Relaxed surfaces of CsBa2La4Al3Ti2Ta2O22 (P21/c)

Miller indices refer to the conventional cell with roughly a = 31.6 Å, b = 5.4 Å, c = 5.5 Å, beta = 90.0°. A slab's termination, or an adsorbate's site, needn't be the most stable one. Unless it was free, the lattice is the bulk crystal's, which may come from another functional.

A (100) slab (6 Al, 4 Ba, 2 Cs, 8 La, 44 O, 4 Ta and 4 Ti atoms), relaxed in r2SCAN with the first 52 atoms held:
72
Lattice="5.4444 0 0 0 5.4543 0 0 0 46.0096" pbc="T T F"
O 5.421 0.01 13.735
O 2.698 2.718 13.735
Ta 2.699 2.728 15.504
Ta 5.421 5.453 15.504
O 1.333 1.368 15.996
O 4.056 1.359 15.996
O 1.345 4.098 15.975
O 4.067 4.084 15.975
Ba 2.699 0.014 18.024
Ba 5.421 2.713 18.024
O 2.693 2.785 18.373
O 5.416 5.396 18.373
Ti 5.419 0.008 20.211
Ti 2.696 2.719 20.211
O 1.517 1.187 20.319
O 4.24 1.54 20.319
O 1.189 3.938 20.493
O 3.911 4.244 20.493
La 2.685 0.016 22.294
O 5.413 0.177 22.308
O 2.691 2.551 22.308
La 5.407 2.711 22.294
O 4.137 3.999 24.046
O 1.415 4.182 24.046
Al 2.684 2.732 24.178
Al 5.406 5.449 24.178
O 3.958 1.275 24.304
O 1.235 1.452 24.304
La 5.397 2.732 26.049
O 2.68 2.923 26.05
O 5.402 5.259 26.05
La 2.675 5.449 26.049
O 1.379 1.297 27.787
O 4.102 1.43 27.787
Al 5.396 0 27.922
Al 2.674 2.727 27.922
O 1.245 4.024 28.057
O 3.968 4.158 28.057
La 2.672 0.005 29.794
O 5.389 0.196 29.794
O 2.667 2.531 29.794
La 5.394 2.722 29.794
O 4.112 4.002 31.54
O 1.389 4.179 31.54
Al 5.385 0.005 31.665
Al 2.663 2.722 31.665
O 3.932 1.272 31.798
O 1.21 1.455 31.798
La 5.385 2.743 33.55
O 2.656 2.904 33.536
O 5.379 5.278 33.536
La 2.662 5.438 33.55
O 1.333 1.363 8.229
O 4.056 1.364 8.229
O 1.333 4.091 8.229
O 4.055 4.091 8.229
Ta 5.417 0 8.667
Ta 2.694 2.727 8.667
O 5.417 0.001 10.444
O 2.694 2.727 10.444
Cs 2.694 -0.001 11.958
Cs 5.417 2.728 11.958
O 1.462 1.186 35.376
O 4.184 1.541 35.376
Ti 2.641 2.729 35.595
O 1.094 3.901 35.563
O 3.817 4.28 35.563
Ti 5.363 5.453 35.595
O 5.368 0.083 37.489
O 2.646 2.644 37.489
Ba 5.345 2.745 37.657
Ba 2.623 5.436 37.657
